Relaxed crystal structures

CoNi5Al2 (Amm2), relaxed in r2SCAN:
{"group": "Amm2", "cell": {"a": 4.053, "b": 5.017, "c": 8.707}, "sites": [["Al", "2a", 0, 0, 0], ["Co", "2a", 0, 0, 0.4982], ["Ni", "4d", 0, 0.2549, 0.248], ["Al", "2b", 0.5, 0, 0.3286], ["Ni", "2b", 0.5, 0, 0.8297], ["Ni", "4e", 0.5, 0.2458, 0.5823]]}

Co2Pd6B (P-3m1), relaxed in r2SCAN:
{"group": "P-3m1", "cell": {"a": 5.574, "c": 4.624}, "sites": [["B", "1a", 0, 0, 0], ["Co", "2d", "1/3", "2/3", 0.2453], ["Pd", "6i", 0.8275, 0.1725, 0.2574]]}

Hf3Co4Al (P4/mmm), relaxed in r2SCAN:
{"group": "P4/mmm", "cell": {"a": 4.378, "c": 6.187}, "sites": [["Al", "1a", 0, 0, 0], ["Hf", "1c", 0.5, 0.5, 0], ["Hf", "1b", 0, 0, 0.5], ["Hf", "1d", 0.5, 0.5, 0.5], ["Co", "4i", 0, 0.5, 0.2475]]}

Hf2Co3Al (P-3m1), relaxed in r2SCAN:
{"group": "P-3m1", "cell": {"a": 4.327, "c": 5.317}, "sites": [["Co", "1a", 0, 0, 0], ["Al", "1b", 0, 0, 0.5], ["Hf", "2d", "1/3", "2/3", 0.1844], ["Co", "2d", "1/3", "2/3", 0.6732]]}

Hf2Co3Al (P63/mmc), relaxed in r2SCAN:
{"group": "P6_3/mmc", "cell": {"a": 5.029, "c": 7.593}, "sites": [["Hf", "4f", "1/3", "2/3", 0.0599], ["Al", "2a", 0, 0, 0], ["Co", "6h", 0.8279, 0.6558, 0.25]]}

Hf2Co3Al (P-3m1), relaxed in r2SCAN:
{"group": "P-3m1", "cell": {"a": 4.321, "c": 10.66}, "sites": [["Hf", "1a", 0, 0, 0], ["Hf", "1b", 0, 0, 0.5], ["Hf", "2d", "1/3", "2/3", 0.3196], ["Al", "2d", "1/3", "2/3", 0.8391], ["Co", "2c", 0, 0, 0.2465], ["Co", "2d", "1/3", "2/3", 0.0795], ["Co", "2d", "1/3", "2/3", 0.5859]]}
